Relaxed point defects in HoNi2Al5 (Immm)

Each is one defect in a periodic cell, named by the atoms that it adds and removes. Nearby atoms may have rearranged, and its site needn't be the most stable one. Unless it was free, the lattice is the bulk crystal's, which may come from another functional.

One interstitial H atom (Al20HHo4Ni8), relaxed in r2SCAN with the lattice free:
33
Lattice="-7.7849 0 0 3.8925 7.0967 0.0188 -7.7849 -7.1215 -9.3255" pbc="T T T"
Al -11.702 -3.59 -9.278
Al -7.81 -3.593 -9.289
Ho -3.918 -0.073 -9.255
Ho -7.81 -0.017 -9.259
Al -13.653 -4.928 -7.814
Al -9.752 -4.928 -7.814
Al -9.753 -2.254 -7.813
Al -5.867 -2.254 -7.813
Ni -11.702 -3.585 -6.983
Ni -7.81 -3.589 -6.993
Ni -9.759 -0.048 -6.92
Ni -5.861 -0.048 -6.92
Al -7.81 -1.374 -6.105
Al -3.918 -1.376 -6.086
Al -7.81 1.289 -6.111
Al -3.918 1.295 -6.087
Ho -9.71 -3.552 -4.666
Ho -5.91 -3.552 -4.666
Al -5.873 -0.027 -4.619
Al -1.962 -0.027 -4.619
H -0.025 2.977 -3.727
Al -7.81 -1.398 -3.154
Al -3.918 1.318 -3.151
Al -3.918 -1.331 -3.135
Al -7.81 1.226 -3.064
Ni -5.866 -0.02 -2.318
Ni -1.969 -0.02 -2.318
Ni -3.918 3.51 -2.251
Ni -0.025 3.509 -2.275
Al -5.845 2.177 -1.403
Al -1.99 2.177 -1.403
Al -1.971 4.856 -1.433
Al 1.921 4.856 -1.433

One interstitial B atom (Al40BHo8Ni16), relaxed in r2SCAN with the lattice free:
65
Lattice="-7.8172 7.1563 0 0 -7.1563 9.2031 15.6343 -14.3126 18.4063" pbc="T T T"
Al -3.907 3.569 0.008
Al -5.868 4.912 1.513
Ni -1.963 0 2.322
Al 0.002 -1.288 3.147
Al -3.915 1.36 3.161
Ho 2.222 -3.257 4.61
Al -1.983 0.003 4.61
Al 0.002 -1.288 6.073
Al -3.915 1.36 6.058
Ni 0.002 -3.631 6.629
Ni -1.963 0 6.898
Al 1.964 -4.918 7.688
Al -1.945 -2.244 7.707
Al 1.949 -2.244 7.707
Al 0.002 -3.598 9.077
Ho 0.002 -7.09 9.208
Ho 3.91 -7.129 9.212
Al 3.91 -3.587 9.212
Al -1.927 -2.237 10.609
Al 1.93 -2.237 10.609
Al -1.951 -4.925 10.655
Al 1.954 -4.925 10.655
Ni 0.002 -3.608 11.411
Ni 1.966 -7.157 11.525
Ni 5.875 -7.177 11.509
Ni -3.886 -3.575 11.486
Ni 3.889 -3.575 11.486
Al 7.819 -8.558 12.326
Al 3.967 -8.467 12.288
Al 0.002 -5.795 12.348
Al 3.919 -5.797 12.365
Al 1.986 -7.153 13.813
Al 5.857 -7.179 13.813
Ho -1.925 -3.589 13.813
Ho 1.929 -3.589 13.813
Al 7.819 -8.558 15.3
Al 3.967 -8.467 15.339
Al 0.002 -5.795 15.278
Al 3.919 -5.797 15.262
Ni 3.932 -10.732 16.141
Ni 11.706 -10.732 16.141
Ni 1.966 -7.157 16.101
Ni 5.875 -7.177 16.118
Ni 7.819 -10.764 16.215
Al 5.866 -12.081 16.972
Al 9.772 -12.081 16.972
Al 5.89 -9.394 17.017
Al 9.747 -9.394 17.017
Ho 11.727 -14.285 18.415
Ho 7.819 -14.246 18.418
Al 7.819 -10.754 18.549
Al 5.856 -12.074 19.939
Al 9.781 -12.074 19.939
Al 5.872 -9.4 19.919
Ni 9.762 -14.333 20.712
Ni 7.819 -10.788 20.997
Al 11.671 -15.623 21.491
Al 7.819 -13.078 21.558
Ho 13.416 -17.569 23.016
Al 9.78 -14.336 23.016
B 7.819 -11.474 23.016
Al 11.671 -15.623 24.542
Al 7.819 -13.078 24.474
Ni 9.762 -14.333 25.321
Al 13.673 -19.23 26.094

One interstitial C atom (Al40CHo8Ni16), relaxed in r2SCAN with the lattice free:
65
Lattice="-7.8028 7.1436 -0.0007 0 -7.1426 9.2154 15.6056 -14.2852 18.4308" pbc="T T T"
Al -5.87 4.866 1.476
Ni -1.981 0.019 2.327
Al -0.01 -1.317 3.108
Al -3.917 1.358 3.15
Al -1.969 0.019 4.602
Ho -5.87 3.52 4.606
Al 0.001 -1.328 6.022
Al -3.905 1.365 6.092
Ni -0.005 -3.546 6.921
Ni 3.87 -3.546 6.921
Ni -1.957 0.02 6.877
Ni -5.87 0.057 7.09
Al -1.944 -2.224 7.698
Al 1.933 -2.168 7.736
Al 1.933 -4.821 7.781
C 1.933 -6.251 9.21
Al -3.898 -3.561 9.21
Al -0.057 -3.46 9.21
Ho -3.801 -0.204 9.21
Al 1.933 -4.821 10.64
Al -1.955 -4.904 10.661
Al -1.944 -2.224 10.721
Al 1.933 -2.168 10.684
Ni 1.933 -7.086 11.33
Ni 5.846 -7.123 11.543
Ni -3.91 -3.558 11.5
Ni -0.005 -3.545 11.499
Ni 3.87 -3.545 11.499
Al 3.875 -8.46 12.323
Al -0.032 -5.778 12.328
Al 3.898 -5.778 12.328
Al 7.804 -8.471 12.398
Al 1.933 -7.111 13.718
Al 5.834 -7.124 13.818
Ho -1.969 -3.579 13.817
Ho 1.933 -3.622 13.813
Al 3.864 -8.471 15.237
Al 7.793 -8.46 15.313
Al -0.021 -5.785 15.27
Al 3.886 -5.785 15.27
Ni 1.933 -7.102 16.041
Ni 7.776 -10.701 16.135
Ni 5.822 -7.123 16.093
Al 5.809 -9.367 16.914
Al 9.735 -9.419 16.944
Al 9.735 -12.059 16.962
Al 5.82 -12.046 16.974
Ho 7.784 -14.258 18.426
Ho 11.687 -14.258 18.426
Al 7.763 -10.703 18.425
Al 3.922 -10.603 18.425
Ho 7.666 -7.347 18.425
Al 9.735 -12.058 19.889
Al 5.82 -12.046 19.877
Al 5.809 -9.367 19.937
Ni 7.776 -10.7 20.716
Ni 9.735 -14.245 20.81
Al 11.667 -15.614 21.614
Al 7.782 -12.928 21.58
Ho 5.834 -10.721 23.033
Al 9.735 -14.253 23.133
Al 11.678 -15.602 24.528
Al 7.771 -12.92 24.523
Ni 11.695 -17.843 25.351
Al 13.65 -19.189 26.19

One interstitial Cu atom (Al40CuHo8Ni16), relaxed in r2SCAN with the lattice free:
65
Lattice="-7.881 7.0375 0 0 -7.0375 9.3549 15.762 -14.0751 18.7099" pbc="T T T"
Al -5.908 4.808 1.47
Ni -3.946 3.484 2.285
Ni -1.934 -0.02 2.383
Al 0.017 -1.358 3.208
Al -3.922 1.303 3.192
Al -1.968 -0.02 4.672
Ho -5.908 3.499 4.672
Al -3.953 1.317 6.136
Al -0.014 -1.343 6.153
Ni -2.001 -0.02 6.961
Ni 0.011 -3.524 7.059
Ni 3.934 -3.524 7.059
Al -2.009 -2.23 7.839
Al 1.973 -4.85 7.874
Al 1.973 -2.189 7.868
Al -0.012 -3.515 9.35
Ho -7.808 -0.021 9.35
Ho -4.009 -0.021 9.35
Ho -0.491 -0.014 9.35
Al 1.973 -4.85 10.826
Al 1.973 -2.189 10.831
Al -1.924 -4.847 10.862
Al -2.009 -2.23 10.86
Ni 0.011 -3.524 11.641
Ni 3.934 -3.524 11.641
Ni 1.973 -7.058 11.743
Ni 5.88 -7.057 11.738
Al 7.867 -8.38 12.547
Al 3.928 -8.395 12.563
Al 0.017 -5.72 12.564
Al 3.928 -5.72 12.564
Al 1.973 -7.058 14.028
Al 5.913 -7.058 14.027
Ho -1.968 -3.539 14.027
Ho 1.973 -3.539 14.028
Al 3.959 -8.38 15.508
Al 7.898 -8.395 15.492
Al -0.014 -5.735 15.508
Al 3.959 -5.735 15.508
Ni 1.973 -7.058 16.294
Ni 5.947 -7.057 16.316
Ni 7.891 -10.592 16.414
Ni 11.816 -10.592 16.414
Al 5.869 -11.884 17.192
Al 9.854 -11.927 17.225
Al 5.955 -9.267 17.194
Al 9.854 -9.267 17.229
Al 3.957 -10.552 18.705
Al 7.868 -10.601 18.705
Al 11.839 -10.601 18.705
Cu 1.973 -7.064 18.705
Ho 4.436 -7.051 18.705
Al 5.869 -11.884 20.217
Al 9.854 -11.927 20.184
Al 5.955 -9.267 20.215
Ni 7.891 -10.592 20.995
Ni 9.854 -14.095 21.115
Al 11.84 -15.418 21.902
Al 7.867 -12.772 21.902
Al 9.854 -14.096 23.381
Ho 5.913 -10.576 23.382
Al 11.809 -15.433 24.847
Al 7.898 -12.758 24.846
Ni 9.854 -14.096 25.667
Al 13.838 -18.922 26.547

One interstitial F atom (Al40FHo8Ni16), relaxed in r2SCAN with the lattice free:
65
Lattice="7.8089 7.0503 0 0 -7.0505 9.3928 15.6176 -14.1011 18.7856" pbc="T T T"
Ni 1.97 -0.036 2.385
Al 3.899 -1.341 3.238
Al 5.868 -0.016 4.743
Ho 9.772 3.523 4.687
Al 3.912 -1.355 6.197
Al 7.824 -1.355 6.197
Al 7.827 1.312 6.197
Ni 5.868 -0.027 7.017
Ni 9.779 -0.036 6.989
Ni 3.909 -3.552 7.088
Ni 7.826 -3.552 7.088
Al 1.969 -4.889 7.885
Al 5.868 -4.885 7.904
Al 5.868 -2.227 7.908
Al 9.801 -2.219 7.917
Ho 3.886 -6.973 9.383
Ho 7.85 -6.971 9.383
Al 3.901 -3.549 9.383
Al 7.835 -3.549 9.383
F 13.678 -1.503 9.383
Ho 7.842 -0.07 9.383
Al 5.868 -4.885 10.863
Al 9.766 -4.89 10.881
Al 9.801 -2.219 10.85
Al 13.677 -2.264 11.155
Ni 7.826 -3.552 11.678
Ni 11.729 -3.53 11.678
Ni 9.766 -7.087 11.778
Ni 5.868 -7.014 11.887
Al 7.837 -8.391 12.631
Al 7.832 -5.734 12.612
Al 11.718 -5.739 12.569
Al 13.677 -7.066 14.024
Al 9.772 -7.049 14.08
Ho 17.581 -3.527 14.08
Ho 13.677 -3.602 14.16
Al 11.708 -8.391 15.528
Al 15.646 -8.391 15.528
Al 11.712 -5.734 15.548
Al 15.641 -5.735 15.548
Al 19.527 -5.739 15.59
Ni 13.677 -7.014 16.272
Ni 17.575 -7.087 16.382
Ni 11.728 -10.58 16.482
Ni 15.625 -10.58 16.482
Al 13.677 -9.314 17.005
Al 9.766 -11.94 17.278
Al 13.677 -11.944 17.319
Al 17.553 -9.269 17.309
Al 11.667 -10.744 18.776
Al 15.687 -10.744 18.776
Ho 19.512 -7.12 18.776
Al 13.677 -11.944 20.234
Al 17.553 -9.269 20.243
Al 17.587 -11.94 20.275
Al 21.486 -9.278 20.251
Ni 13.677 -14.128 21.142
Ni 15.625 -10.58 21.071
Ni 19.527 -10.603 21.071
Al 11.721 -15.456 21.963
Al 15.633 -15.456 21.962
Al 15.636 -12.789 21.962
Al 19.521 -12.785 22.005
Ho 21.485 -10.652 23.393
Al 17.581 -14.099 23.473

One interstitial N atom (Al40Ho8NNi16), relaxed in r2SCAN with the lattice free:
65
Lattice="-7.7907 7.099 0.0349 0 -7.0534 9.2683 15.5815 -14.1067 18.5366" pbc="T T T"
Al -5.859 4.864 1.523
Ni -3.887 3.55 2.313
Ni -1.92 -0.042 2.408
Al -3.896 1.337 3.173
Al -0.011 -1.425 3.301
Al -2.009 0.15 4.692
Ho -5.878 3.466 4.652
N -0.011 -2.451 4.986
Al -3.923 1.385 6.167
Al -0.011 -1.13 6.31
Ni -0.011 -3.465 6.888
Ni 3.86 -3.498 7.005
Ni -1.973 0.064 6.983
Al 1.912 -4.833 7.8
Al -1.989 -2.139 7.881
Al 1.966 -2.139 7.881
Al -0.011 -3.491 9.248
Ho 7.779 -7.043 9.32
Al 3.877 -3.516 9.297
Ho -3.934 0.023 9.328
Al -1.933 -4.865 10.753
Al 1.911 -4.865 10.753
Al -1.963 -2.169 10.776
Al 1.94 -2.169 10.776
Ni 5.815 -7.061 11.642
Ni -0.011 -3.499 11.568
Ni 3.864 -3.503 11.581
Ni 1.897 -7.096 11.676
Al 7.779 -8.393 12.445
Al 3.873 -5.716 12.441
Al 3.858 -8.398 12.47
Al -0.011 -5.726 12.476
Ho 5.806 -10.556 13.893
Ho 9.753 -10.556 13.893
Al 5.814 -7.04 13.933
Al 1.986 -6.904 13.96
Al 7.779 -8.362 15.379
Al 3.861 -8.346 15.396
Al 3.9 -5.668 15.436
Al -0.011 -5.607 15.395
Ni 5.836 -7.012 16.231
Ni 7.779 -10.537 16.257
Ni 1.95 -6.99 16.251
Al 5.817 -11.888 17.08
Al 9.742 -11.888 17.08
Al 5.819 -9.23 17.074
Al 9.739 -9.23 17.074
Al 7.779 -10.57 18.525
Al 11.682 -10.57 18.565
Ho 7.779 -7.109 18.594
Ho 3.911 -7.031 18.596
Al 5.815 -11.905 20.026
Al 9.744 -11.905 20.026
Al 5.837 -9.243 20.059
Ni 7.779 -10.608 20.77
Ni 9.744 -14.114 20.91
Al 11.701 -15.451 21.738
Al 7.779 -12.8 21.707
Al 9.745 -14.093 23.201
Ho 5.856 -10.641 23.189
Al 11.698 -15.4 24.664
Al 7.779 -12.785 24.706
Ni 11.699 -17.605 25.542
Ni 9.723 -14.065 25.5
Al 13.646 -18.939 26.337
